Relaxed point defects in Cu2ZnSiTe4 (I-4)

Each is one defect in a periodic cell, named by the atoms that it adds and removes. Nearby atoms may have rearranged, and its site needn't be the most stable one. Unless it was free, the lattice is the bulk crystal's, which may come from another functional.

Cu in place of one Te atom (Cu13Si6Te23Zn6, charge -2, atomic moments summing to 0.6 μB), loosely relaxed in r2SCAN:
48
Lattice="2.9927 -8.9781 -5.9341 2.9927 8.9781 -5.9341 8.9781 -2.9927 5.9341" pbc="T T T"
Cu 6.003 -0.122 -11.76
Cu 5.991 -2.923 -8.948
Te 10.381 -1.4 -7.586
Te 7.465 -4.44 -7.473
Te 4.652 4.3 -7.422
Te 4.503 -1.56 -7.339
Cu 7 1.783 -6.829
Si 6.027 -5.95 -6.003
Cu 9.002 -2.914 -6.03
Si 11.923 -0.168 -5.966
Si 5.907 0.109 -5.915
Cu 3.024 2.971 -5.89
Si 5.929 5.912 -5.843
Te 10.369 1.406 -4.564
Te 7.533 4.335 -4.557
Te 7.424 -7.416 -4.463
Te 4.521 -4.484 -4.536
Te 10.477 -4.463 -4.512
Te 7.449 -1.454 -4.497
Te 13.629 -1.475 -4.359
Te 4.625 7.478 -4.365
Te 4.29 1.347 -4.314
Cu 9.015 -5.972 -3.054
Cu 3.31 -6.061 -2.953
Zn 6.017 -2.963 -2.957
Cu 8.933 -0.026 -2.981
Zn 11.929 2.816 -2.965
Zn 5.94 2.897 -2.994
Zn 12.054 -3.004 -2.932
Cu 8.877 5.884 -2.915
Cu 2.846 -0.097 -2.817
Zn 5.64 -7.07 -2.544
Te 10.367 -7.501 -1.473
Te 7.616 -4.466 -1.491
Te 10.464 -1.442 -1.47
Te 4.396 -1.558 -1.411
Te 7.479 1.423 -1.42
Te 1.456 1.481 -1.394
Te 10.451 4.443 -1.448
Cu 6.03 -6.034 -0.251
Cu 11.888 -6.012 -0.034
Si 9.024 -2.964 0.017
Cu 5.96 -0.092 0.03
Si 8.957 2.977 0.014
Te 10.444 -4.517 1.51
Te 7.431 -1.619 1.512
Te 10.494 1.546 1.474
Zn 8.945 -0.001 2.969

Cu in place of one Si atom (Cu13Si5Te24Zn6, charge -3), relaxed in r2SCAN:
48
Lattice="2.9927 -8.9781 -5.9341 2.9927 8.9781 -5.9341 8.9781 -2.9927 5.9341" pbc="T T T"
Cu 5.916 -3.004 -8.913
Te 7.415 -4.438 -7.395
Te 4.553 -1.512 -7.407
Te 10.491 -1.521 -7.421
Te 7.432 1.525 -7.386
Te 4.556 4.46 -7.398
Si 5.971 -5.951 -5.936
Cu 8.939 -2.966 -5.901
Cu 14.932 -2.997 -5.876
Cu 5.985 -0.001 -5.933
Si 11.947 -0.025 -5.934
Cu 3.041 2.974 -5.896
Cu 8.957 2.967 -5.946
Te 7.516 -7.438 -4.523
Te 4.479 -4.49 -4.481
Te 10.434 -4.534 -4.515
Te 7.517 -1.437 -4.465
Te 4.465 1.437 -4.465
Te 7.484 4.511 -4.452
Te 13.46 -1.435 -4.425
Te 10.447 1.428 -4.448
Te 4.478 7.426 -4.434
Cu 3.061 -5.979 -2.973
Cu 8.972 -5.984 -2.987
Zn 6.12 -2.974 -3.005
Cu 2.981 0.068 -2.952
Zn 5.858 2.951 -2.989
Cu 8.968 5.975 -2.963
Zn 5.944 -8.862 -2.928
Zn 11.999 -3.115 -2.933
Cu 9 -0.084 -2.947
Te 10.409 -7.466 -1.459
Te 4.443 -1.5 -1.511
Te 7.54 1.475 -1.524
Te 7.545 -4.541 -1.417
Te 10.496 -1.493 -1.448
Te 1.495 1.48 -1.423
Te 10.431 4.492 -1.449
Cu 11.993 -5.96 -0.077
Cu 6.001 -0.013 -0.063
Si 3.006 -2.981 0.01
Si 9.022 -2.997 -0.019
Si 8.949 2.965 0.006
Te 7.461 -1.559 1.447
Te 10.483 1.512 1.429
Te 10.522 -4.439 1.474
Zn 9.005 -6 2.959
Zn 8.964 0.002 2.968

Cu in place of one Si atom (Cu13Si5Te24Zn6, charge -2, atomic moments summing to 0.8 μB), relaxed in r2SCAN:
48
Lattice="2.9927 -8.9781 -5.9341 2.9927 8.9781 -5.9341 8.9781 -2.9927 5.9341" pbc="T T T"
Cu 5.958 -0.002 -11.815
Cu 5.918 -3 -8.912
Te 7.409 -4.434 -7.395
Te 4.532 -1.526 -7.4
Te 10.485 -1.512 -7.425
Te 7.444 1.53 -7.38
Te 4.558 4.448 -7.392
Cu 5.987 -0.007 -5.959
Si 5.971 -5.962 -5.939
Cu 8.937 -2.952 -5.911
Si 11.95 -0.023 -5.94
Cu 3.042 2.961 -5.897
Cu 8.965 2.976 -5.941
Te 7.522 -7.435 -4.523
Te 4.481 -4.496 -4.48
Te 10.426 -4.533 -4.513
Te 10.452 1.432 -4.454
Te 7.49 4.517 -4.45
Te 7.507 -1.424 -4.448
Te 13.467 -1.433 -4.43
Te 4.479 1.416 -4.447
Te 4.473 7.429 -4.435
Zn 5.945 -8.86 -2.95
Cu 3.062 -5.976 -2.973
Cu 8.975 -5.985 -2.984
Zn 12.006 -3.107 -2.96
Zn 6.1 -2.98 -2.996
Zn 5.88 2.964 -2.987
Cu 8.968 5.98 -2.96
Cu 9.006 -0.073 -2.949
Cu 2.983 0.057 -2.944
Te 10.409 -7.464 -1.459
Te 4.44 -1.502 -1.5
Te 10.498 -1.5 -1.455
Te 7.541 1.471 -1.513
Te 10.435 4.5 -1.453
Te 7.542 -4.54 -1.427
Te 1.495 1.475 -1.434
Cu 11.981 -5.967 -0.057
Cu 5.999 -0.015 -0.057
Si 3.001 -2.984 0.016
Si 9.01 -2.998 -0.015
Si 8.957 2.973 -0.007
Te 7.458 -1.558 1.449
Te 10.486 1.512 1.438
Te 10.516 -4.44 1.476
Zn 9.003 -6.001 2.96
Zn 8.957 -0.001 2.968

Zn in place of one Te atom (Cu12Si6Te23Zn7, charge -2), loosely relaxed in r2SCAN:
48
Lattice="2.9927 -8.9781 -5.9341 2.9927 8.9781 -5.9341 8.9781 -2.9927 5.9341" pbc="T T T"
Te 7.486 -1.273 -10.192
Cu 5.974 -2.872 -8.898
Te 10.415 -1.475 -7.581
Te 7.452 -4.451 -7.497
Te 4.587 4.297 -7.426
Te 4.438 -1.589 -7.3
Zn 7.272 1.572 -7.235
Si 6.026 -5.983 -6.013
Cu 8.964 -2.944 -6.03
Si 5.891 0.102 -5.962
Si 11.916 -0.122 -5.945
Cu 2.983 2.963 -5.904
Cu 2.996 8.915 -5.907
Si 5.907 5.929 -5.767
Te 7.555 -7.404 -4.558
Te 10.34 1.417 -4.57
Te 7.605 4.312 -4.59
Te 4.54 -4.538 -4.508
Te 10.481 -4.464 -4.531
Te 7.44 -1.446 -4.53
Te 13.593 -1.512 -4.42
Te 4.337 1.385 -4.36
Cu 9.045 -5.969 -3.053
Cu 3.113 -5.986 -3.043
Zn 6.01 -2.96 -2.963
Cu 8.939 -0.048 -2.998
Zn 11.923 2.814 -2.986
Zn 5.994 2.936 -3.022
Cu 8.931 5.874 -3.012
Zn 12.044 -3.02 -2.932
Cu 2.895 -0.108 -2.896
Zn 5.888 -8.442 -2.802
Te 10.383 -7.518 -1.488
Te 7.578 -4.523 -1.539
Te 10.442 -1.476 -1.484
Te 7.523 1.438 -1.457
Te 1.493 1.466 -1.458
Te 10.47 4.466 -1.474
Te 4.393 -1.57 -1.425
Cu 6.037 -6.116 -0.269
Cu 11.881 -6.079 0.013
Si 8.991 -3.021 -0.028
Cu 5.972 -0.084 -0.04
Si 8.979 2.992 -0.014
Te 10.43 -4.529 1.488
Te 7.451 -1.598 1.453
Te 10.518 1.583 1.471
Zn 8.969 -0.003 2.936

Zn in place of one Te atom (Cu12Si6Te23Zn7, charge -4), loosely relaxed in r2SCAN:
48
Lattice="2.9927 -8.9781 -5.9341 2.9927 8.9781 -5.9341 8.9781 -2.9927 5.9341" pbc="T T T"
Cu 6.018 0.032 -11.74
Te 7.432 -0.9 -9.841
Cu 5.982 -2.773 -8.877
Te 7.477 -4.433 -7.555
Te 10.423 -1.521 -7.618
Zn 6.948 1.588 -7.551
Te 4.546 4.45 -7.357
Te 4.365 -1.568 -7.292
Cu 8.968 -2.944 -6.06
Si 6.098 -5.98 -5.971
Si 11.946 -0.189 -5.983
Si 5.921 0.095 -6.037
Cu 3.023 2.946 -5.92
Si 5.9 5.969 -5.554
Te 7.716 4.148 -4.717
Te 10.493 -4.439 -4.567
Te 10.433 1.364 -4.585
Te 7.632 -7.444 -4.508
Te 4.542 -4.483 -4.544
Te 7.451 -1.5 -4.54
Te 13.571 -1.386 -4.372
Te 4.393 1.366 -4.389
Cu 9.088 -5.925 -3.053
Cu 2.987 -5.751 -3.059
Zn 6.072 2.947 -3.076
Cu 8.932 5.803 -3.09
Zn 12.028 -2.981 -2.961
Cu 8.952 -0.071 -3.043
Zn 6.003 -2.965 -2.926
Cu 2.965 -0.118 -2.88
Zn 11.901 2.865 -2.92
Zn 6.103 -8.2 -2.414
Te 10.402 -7.532 -1.496
Te 7.572 -4.565 -1.501
Te 10.432 -1.475 -1.471
Te 7.559 1.426 -1.473
Te 4.418 -1.594 -1.371
Te 1.549 1.462 -1.438
Te 10.474 4.552 -1.404
Cu 6 -6.482 -0.536
Cu 11.83 -6.081 0.015
Si 9.003 -3.045 -0.006
Cu 6.021 -0.086 -0.021
Si 9.014 2.988 0
Te 10.455 -4.542 1.523
Te 7.481 -1.589 1.479
Te 10.608 1.591 1.482
Zn 9.049 0.009 2.944

Zn in place of one Te atom (Cu12Si6Te23Zn7, charge +1, atomic moments summing to 0.7 μB), relaxed in r2SCAN:
48
Lattice="2.9927 -8.9781 -5.9341 2.9927 8.9781 -5.9341 8.9781 -2.9927 5.9341" pbc="T T T"
Cu 5.955 -2.964 -8.904
Zn 7.201 1.369 -7.589
Te 10.426 -1.467 -7.464
Te 7.43 -4.449 -7.427
Te 4.515 -1.545 -7.354
Te 4.58 4.34 -7.395
Si 6.018 -6.004 -5.986
Cu 8.956 -2.959 -5.953
Si 5.93 0.076 -5.92
Si 5.984 5.948 -5.938
Te 7.565 -7.428 -4.545
Te 4.533 -4.55 -4.486
Te 10.441 -4.511 -4.505
Te 13.478 -1.522 -4.475
Te 7.462 -1.433 -4.495
Te 10.417 1.367 -4.496
Te 7.458 4.455 -4.479
Te 4.491 7.434 -4.458
Te 4.363 1.418 -4.399
Cu 2.986 -5.953 -3.114
Zn 5.943 -8.769 -3.033
Cu 9.01 -5.996 -3.014
Zn 6 -2.968 -2.968
Cu 8.951 -0.067 -2.964
Zn 11.953 2.9 -2.977
Cu 8.912 5.948 -2.966
Zn 11.96 -3.054 -2.923
Cu 2.909 -0.06 -2.922
Zn 5.925 2.928 -2.943
Te 10.421 -7.485 -1.49
Te 7.571 -4.501 -1.533
Te 4.422 -1.505 -1.466
Te 10.427 -1.496 -1.452
Te 1.507 1.47 -1.463
Te 7.535 1.452 -1.485
Te 10.422 4.48 -1.492
Si 8.972 -9.017 -0.046
Cu 11.953 -6.047 0.017
Si 8.979 -3.01 0.011
Cu 6.014 -0.05 -0.046
Cu 11.945 -0.022 0.034
Si 8.963 2.986 -0.006
Cu 11.97 5.934 -0.012
Cu 6.246 -5.766 0.18
Te 10.47 -4.502 1.47
Te 7.431 -1.584 1.469
Te 10.487 1.553 1.461
Zn 8.969 -0.02 2.931

Zn in place of one Te atom (Cu12Si6Te23Zn7, charge -1, atomic moments summing to 0.5 μB), loosely relaxed in r2SCAN:
48
Lattice="2.9927 -8.9781 -5.9341 2.9927 8.9781 -5.9341 8.9781 -2.9927 5.9341" pbc="T T T"
Cu 5.981 -2.911 -8.923
Te 7.446 -4.458 -7.481
Te 10.42 -1.452 -7.536
Te 4.589 4.303 -7.407
Te 4.474 -1.575 -7.337
Zn 7.293 1.575 -7.23
Si 6.024 -5.987 -6.004
Cu 8.955 -2.943 -6.015
Si 11.95 -0.088 -5.975
Si 5.896 0.112 -5.953
Cu 2.975 2.958 -5.899
Si 5.949 5.94 -5.865
Cu 3.004 8.906 -5.876
Te 7.556 -7.417 -4.561
Te 10.382 1.385 -4.56
Te 7.533 4.379 -4.557
Te 4.538 -4.54 -4.505
Te 10.456 -4.481 -4.535
Te 7.438 -1.44 -4.524
Te 13.527 -1.501 -4.429
Te 4.329 1.385 -4.36
Te 4.564 7.554 -4.342
Cu 3.09 -5.982 -3.051
Cu 9.025 -5.975 -3.047
Zn 6.013 -2.968 -2.967
Cu 8.948 -0.059 -2.997
Zn 11.94 2.844 -2.988
Zn 5.965 2.921 -3.003
Cu 8.922 5.901 -2.991
Zn 11.994 -3.043 -2.932
Cu 2.883 -0.087 -2.884
Zn 5.883 -8.467 -2.83
Te 10.402 -7.5 -1.496
Te 7.571 -4.522 -1.524
Te 10.432 -1.486 -1.473
Te 7.534 1.44 -1.477
Te 10.46 4.472 -1.478
Te 4.405 -1.545 -1.448
Te 1.484 1.465 -1.438
Cu 6.031 -6.059 -0.182
Cu 11.911 -6.061 0.003
Si 8.988 -3.024 -0.014
Cu 5.994 -0.073 -0.044
Si 8.971 2.989 -0.016
Te 10.449 -4.521 1.486
Te 7.446 -1.6 1.457
Te 10.503 1.57 1.464
Zn 8.973 -0.016 2.932

Zn in place of one Te atom (Cu12Si6Te23Zn7, charge -3, atomic moments summing to 0.6 μB), relaxed in r2SCAN:
48
Lattice="2.9927 -8.9781 -5.9341 2.9927 8.9781 -5.9341 8.9781 -2.9927 5.9341" pbc="T T T"
Cu 6.038 0 -11.748
Te 7.451 -0.937 -9.855
Cu 5.98 -2.778 -8.866
Te 10.464 -1.494 -7.597
Te 7.473 -4.441 -7.539
Zn 6.967 1.523 -7.533
Te 4.554 4.423 -7.382
Te 4.363 -1.588 -7.275
Cu 8.975 -2.936 -6.055
Si 6.077 -5.977 -5.999
Si 11.942 -0.152 -5.96
Si 5.897 0.073 -6.01
Cu 3.009 2.969 -5.911
Si 5.891 5.984 -5.6
Te 7.688 4.196 -4.701
Te 10.5 -4.449 -4.553
Te 10.4 1.399 -4.592
Te 7.598 -7.407 -4.534
Te 4.566 -4.522 -4.522
Te 7.457 -1.465 -4.535
Te 13.564 -1.429 -4.402
Te 4.383 1.383 -4.38
Cu 9.088 -5.941 -3.051
Cu 2.991 -5.812 -3.074
Zn 6.072 2.944 -3.065
Cu 8.957 5.804 -3.075
Cu 8.961 -0.045 -3.024
Zn 6.022 -2.963 -2.942
Zn 12.036 -2.994 -2.942
Cu 2.961 -0.108 -2.883
Zn 11.909 2.859 -2.943
Zn 6.124 -8.187 -2.418
Te 10.405 -7.536 -1.488
Te 7.575 -4.562 -1.514
Te 10.436 -1.472 -1.469
Te 7.562 1.439 -1.453
Te 4.42 -1.59 -1.395
Te 1.544 1.462 -1.441
Te 10.496 4.527 -1.411
Cu 5.971 -6.441 -0.533
Si 8.998 -3.043 -0.025
Cu 6.005 -0.083 -0.033
Si 9.014 3.001 -0.008
Cu 11.844 -6.098 0.05
Te 10.443 -4.513 1.519
Te 7.49 -1.597 1.464
Te 10.574 1.614 1.488
Zn 9.038 0.001 2.94

Zn in place of one Si atom (Cu12Si5Te24Zn7, charge -2), relaxed in r2SCAN:
48
Lattice="2.9927 -8.9781 -5.9341 2.9927 8.9781 -5.9341 8.9781 -2.9927 5.9341" pbc="T T T"
Cu 5.941 -3.015 -8.933
Te 7.419 -4.445 -7.4
Te 4.509 -1.557 -7.438
Te 10.502 -1.521 -7.417
Te 7.47 1.558 -7.428
Te 4.551 4.463 -7.398
Si 5.974 -5.962 -5.939
Cu 8.961 -2.985 -5.925
Cu 14.937 -2.996 -5.891
Zn 5.986 -0.004 -5.93
Si 11.95 -0.022 -5.93
Cu 3.028 2.987 -5.911
Cu 8.971 2.986 -5.934
Te 7.515 -7.436 -4.513
Te 4.475 -4.5 -4.485
Te 10.44 -4.536 -4.503
Te 10.451 1.439 -4.455
Te 7.49 4.521 -4.453
Te 7.55 -1.483 -4.435
Te 13.465 -1.44 -4.434
Te 4.435 1.473 -4.426
Te 4.476 7.425 -4.449
Zn 5.966 -8.904 -2.953
Cu 3.032 -5.967 -2.983
Cu 8.972 -5.985 -2.982
Zn 6.072 -2.99 -2.99
Cu 9.01 -0.055 -2.951
Zn 5.904 2.967 -2.971
Cu 8.973 5.978 -2.962
Zn 11.984 -3.073 -2.943
Cu 2.976 0.037 -2.938
Te 10.403 -7.473 -1.46
Te 4.446 -1.498 -1.493
Te 7.543 1.471 -1.511
Te 10.432 4.496 -1.454
Te 7.544 -4.531 -1.429
Te 10.482 -1.486 -1.445
Te 1.5 1.479 -1.432
Cu 11.963 -5.976 -0.044
Si 3.003 -2.987 0.008
Si 9.01 -2.993 -0.01
Cu 5.998 -0.008 -0.048
Si 8.956 2.974 0.003
Te 10.479 1.514 1.429
Te 10.513 -4.437 1.477
Te 7.459 -1.555 1.451
Zn 9.001 -5.995 2.962
Zn 8.965 0.001 2.968

Si in place of one Te atom (Cu12Si7Te23Zn6, charge -1, atomic moments summing to 0.6 μB), loosely relaxed in r2SCAN:
48
Lattice="2.9927 -8.9781 -5.9341 2.9927 8.9781 -5.9341 8.9781 -2.9927 5.9341" pbc="T T T"
Cu 5.978 -2.971 -8.897
Zn 8.743 0.195 -8.762
Cu 6.154 2.889 -8.793
Te 7.436 -4.471 -7.408
Te 4.559 -1.497 -7.37
Te 10.48 -1.474 -7.448
Te 4.58 4.408 -7.406
Si 7.454 1.592 -7.345
Si 6.115 0.164 -6.073
Cu 8.99 -2.972 -5.956
Cu 8.811 2.897 -6.036
Si 6.01 -6.001 -5.934
Cu 3.01 -3 -5.947
Si 11.962 -0.026 -5.936
Cu 2.998 2.987 -5.93
Si 5.99 5.976 -5.915
Cu 3.001 8.962 -5.919
Te 7.476 -7.475 -4.459
Te 4.487 -4.558 -4.464
Te 10.451 -4.527 -4.477
Te 7.503 -1.422 -4.518
Te 4.477 1.429 -4.486
Te 10.423 1.456 -4.511
Te 7.51 4.526 -4.455
Te 4.494 7.438 -4.451
Te 13.534 -1.439 -4.437
Cu 8.96 -5.99 -2.989
Zn 6.029 -2.978 -3.001
Zn 12.009 -3.015 -2.964
Cu 2.999 -0.009 -2.983
Cu 8.986 -0.019 -2.989
Zn 11.97 2.946 -2.978
Zn 5.959 2.972 -2.987
Cu 8.97 5.992 -2.952
Te 10.421 -7.466 -1.467
Te 7.502 -4.541 -1.452
Te 4.445 -1.5 -1.478
Te 10.439 -1.485 -1.474
Te 1.548 1.468 -1.473
Te 7.53 1.464 -1.479
Te 10.434 4.501 -1.462
Si 8.976 -3.008 -0.022
Cu 5.98 -0.009 -0.012
Si 8.969 2.985 0.002
Te 10.491 -4.46 1.464
Te 7.466 -1.554 1.458
Te 10.5 1.547 1.464
Zn 8.981 -0.002 2.968

Si in place of one Cu atom (Cu11Si7Te24Zn6, charge +3), relaxed in r2SCAN:
48
Lattice="2.9927 -8.9781 -5.9341 2.9927 8.9781 -5.9341 8.9781 -2.9927 5.9341" pbc="T T T"
Cu 5.989 -3.022 -8.901
Te 7.41 -4.468 -7.366
Te 4.536 -1.578 -7.384
Te 10.531 -1.525 -7.383
Te 7.458 1.5 -7.409
Te 4.504 4.461 -7.383
Si 6.011 -6.08 -5.979
Cu 8.971 -2.993 -5.944
Si 5.875 -0.026 -5.872
Te 7.559 -7.416 -4.483
Te 4.472 -4.495 -4.481
Te 10.478 -4.509 -4.494
Te 13.467 -1.5 -4.475
Te 7.486 -1.445 -4.498
Te 10.397 1.447 -4.498
Te 4.481 7.386 -4.462
Te 4.445 1.474 -4.422
Te 7.527 4.511 -4.423
Zn 6.087 -9.024 -3.086
Si 2.984 -5.985 -2.981
Cu 9.003 -5.939 -2.993
Cu 2.974 -0.01 -2.967
Cu 8.95 -0.017 -2.983
Zn 6.031 -2.928 -2.865
Zn 5.988 2.99 -2.906
Zn 11.907 -3.076 -2.838
Te 10.447 -7.447 -1.523
Te 7.547 -4.51 -1.479
Te 10.399 -1.47 -1.471
Te 4.448 -1.433 -1.456
Te 1.517 1.461 -1.49
Te 7.549 1.472 -1.469
Te 10.453 4.523 -1.436
Si 8.951 -8.882 -0.063
Cu 11.897 -5.988 -0.006
Cu 5.976 -5.931 -0.023
Si 8.959 -2.981 0.01
Cu 11.953 -0.057 -0.003
Cu 0.059 -0.013 0.016
Cu 6.025 0.005 -0.006
Si 8.993 2.987 0.001
Si 3.105 -2.97 0.051
Te 10.529 1.537 1.443
Te 10.49 -4.427 1.461
Te 7.444 -1.55 1.466
Zn 8.906 -5.928 2.873
Zn 8.987 -0.009 2.909
Cu 6.005 -2.995 2.986

Si in place of one Zn atom (Cu12Si7Te24Zn5, charge +2), relaxed in r2SCAN:
48
Lattice="2.9927 -8.9781 -5.9341 2.9927 8.9781 -5.9341 8.9781 -2.9927 5.9341" pbc="T T T"
Cu 5.979 -3.001 -8.935
Te 7.458 -4.485 -7.44
Te 4.549 -1.524 -7.389
Te 10.527 -1.515 -7.397
Te 7.454 1.53 -7.421
Te 4.54 4.44 -7.415
Cu 9.005 -3.017 -5.961
Si 6.059 -0.022 -5.963
Si 5.919 5.998 -5.953
Si 5.959 -6.05 -5.913
Cu 14.95 -2.991 -5.932
Si 11.976 0.001 -5.924
Cu 2.991 3.016 -5.924
Cu 8.976 2.963 -5.92
Te 7.523 -7.434 -4.464
Te 4.491 -4.53 -4.495
Te 7.526 -1.49 -4.48
Te 13.497 -1.448 -4.47
Te 10.467 1.452 -4.457
Te 4.461 7.448 -4.464
Te 10.433 -4.522 -4.437
Te 4.478 1.466 -4.439
Te 7.502 4.509 -4.446
Zn 6.015 -8.986 -2.967
Cu 3.008 -5.981 -2.994
Zn 5.996 -3.014 -2.958
Zn 11.991 -2.976 -2.962
Cu 8.98 -0.013 -2.99
Si 5.992 2.992 -2.972
Cu 8.971 5.983 -2.956
Cu 8.961 -5.981 -2.935
Cu 2.987 0.009 -2.936
Te 10.423 -7.456 -1.455
Te 4.437 -1.51 -1.466
Te 1.518 1.469 -1.474
Te 7.496 1.481 -1.502
Te 10.443 4.517 -1.479
Te 7.515 -4.51 -1.434
Te 10.431 -1.465 -1.447
Cu 11.971 -5.986 -0.011
Si 8.976 -2.988 0.016
Cu 5.948 0.004 -0.03
Si 8.985 3.071 0.023
Te 7.425 -1.537 1.446
Te 10.523 -4.426 1.463
Te 10.448 1.538 1.454
Zn 9.006 -5.982 2.959
Zn 8.934 -0.005 2.98

Zn in place of one Cu atom (Cu31Si16Te64Zn17, charge +1), relaxed in r2SCAN:
128
Lattice="0 -11.9708 -11.8681 -11.9708 0 -11.8681 11.9708 0 -11.8681" pbc="T T T"
Zn -0.001 -8.98 -32.635
Te 1.506 -10.501 -31.104
Cu -3.019 -8.997 -29.645
Te -1.525 -10.514 -28.195
Te 4.474 -10.525 -28.199
Te 1.523 -7.443 -28.196
Zn -5.988 -8.985 -26.702
Zn -0.001 -8.978 -26.681
Te -4.442 -10.496 -25.204
Te 1.545 -10.5 -25.2
Te 7.534 -10.497 -25.203
Te -1.546 -7.456 -25.199
Te 4.443 -7.461 -25.204
Te 1.542 -4.515 -25.203
Si -8.96 -9.012 -23.764
Cu -0.002 -11.968 -23.727
Cu 5.98 -11.967 -23.732
Si -2.992 -8.98 -23.735
Si 2.99 -8.975 -23.736
Cu -5.984 -5.987 -23.731
Cu -0.001 -5.985 -23.727
Cu 5.976 -5.977 -23.734
Si -2.991 -2.997 -23.734
Te 10.449 -10.48 -22.31
Te -7.443 -10.427 -22.275
Te -1.474 -10.427 -22.272
Te 4.505 -10.43 -22.275
Te -4.507 -7.525 -22.274
Te 1.472 -7.529 -22.272
Te 7.442 -7.528 -22.273
Te -1.474 -4.445 -22.27
Te 4.506 -4.442 -22.27
Te 1.474 -1.554 -22.275
Zn -2.99 -11.968 -20.771
Zn 2.989 -11.967 -20.765
Cu -5.974 -8.975 -20.771
Cu -0.001 -8.978 -20.771
Cu 5.971 -8.979 -20.772
Zn -2.99 -5.988 -20.765
Zn 2.987 -5.987 -20.771
Cu 0.002 -3.001 -20.77
Zn -8.943 -5.948 -20.718
Zn -3.035 -0.036 -20.72
Te -4.533 -10.452 -19.273
Te 1.447 -10.45 -19.272
Te 7.42 -10.448 -19.268
Te -7.422 -7.507 -19.268
Te -1.447 -7.505 -19.272
Te 4.532 -7.503 -19.273
Te -4.537 -4.468 -19.274
Te 1.45 -4.47 -19.27
Te 7.433 -4.461 -19.266
Te -1.447 -1.532 -19.269
Te 4.54 -1.526 -19.265
Te 10.467 -7.456 -19.234
Si -5.98 -11.968 -17.807
Si 0.001 -11.969 -17.806
Cu -8.954 -8.959 -17.777
Cu -2.991 -8.976 -17.8
Cu 2.989 -8.977 -17.8
Si -11.942 -5.965 -17.776
Si -5.98 -5.979 -17.797
Si -0.004 -5.985 -17.807
Si 5.979 -5.987 -17.808
Cu -8.972 -2.984 -17.794
Cu -3.001 -2.998 -17.795
Cu 2.989 -2.996 -17.795
Si -0.032 -0.018 -17.779
Te -1.521 -10.521 -16.343
Te 4.462 -10.518 -16.341
Te -4.465 -7.438 -16.342
Te 1.518 -7.435 -16.344
Te 7.496 -7.431 -16.331
Te -7.506 -4.534 -16.339
Te -1.519 -4.532 -16.342
Te 4.468 -4.535 -16.338
Te 10.448 -4.536 -16.337
Te -4.467 -1.451 -16.339
Te 1.519 -1.448 -16.34
Te 7.501 -1.449 -16.337
Zn -0.002 -8.977 -14.851
Zn -5.984 -8.971 -14.833
Cu -8.973 -5.983 -14.831
Cu -3 -5.977 -14.846
Cu 2.989 -5.985 -14.842
Cu 8.976 -5.986 -14.832
Zn -11.965 -2.993 -14.833
Zn -5.987 -2.993 -14.836
Zn -0.008 -2.991 -14.835
Zn 5.984 -2.992 -14.833
Cu -3 -0.003 -14.831
Cu 2.991 0.001 -14.834
Te -1.541 -7.45 -13.35
Te 1.538 -10.505 -13.349
Te 4.435 -7.458 -13.337
Te -4.444 -4.512 -13.338
Te 1.546 -4.506 -13.344
Te 7.528 -4.51 -13.336
Te -7.529 -1.473 -13.339
Te -1.543 -1.47 -13.336
Te 4.44 -1.475 -13.337
Te 10.424 -1.478 -13.342
Si -3.014 -8.943 -11.895
Cu -0.021 -5.961 -11.881
Si -8.973 -2.998 -11.879
Si -3 -2.986 -11.88
Si 2.989 -2.988 -11.867
Cu -11.952 -0.023 -11.88
Cu -5.978 -0.007 -11.868
Te 1.519 -7.477 -10.442
Te -1.474 -4.43 -10.409
Te 4.514 -4.443 -10.408
Te -4.509 -1.543 -10.402
Te 1.473 -1.539 -10.402
Te 7.453 -1.543 -10.409
Zn -3.029 -5.946 -8.948
Cu -5.986 -2.993 -8.905
Cu -0.005 -2.981 -8.903
Cu 5.983 -2.993 -8.901
Zn -8.936 -0.039 -8.947
Te 1.443 -4.451 -7.4
Te -1.452 -1.514 -7.4
Te 4.536 -1.517 -7.405
Cu -2.993 -2.987 -5.927
Si 5.977 -0.005 -5.929
Te 1.516 -1.452 -4.472
Cu -2.992 0.001 -2.972
Cu 2.995 -0.007 -2.976
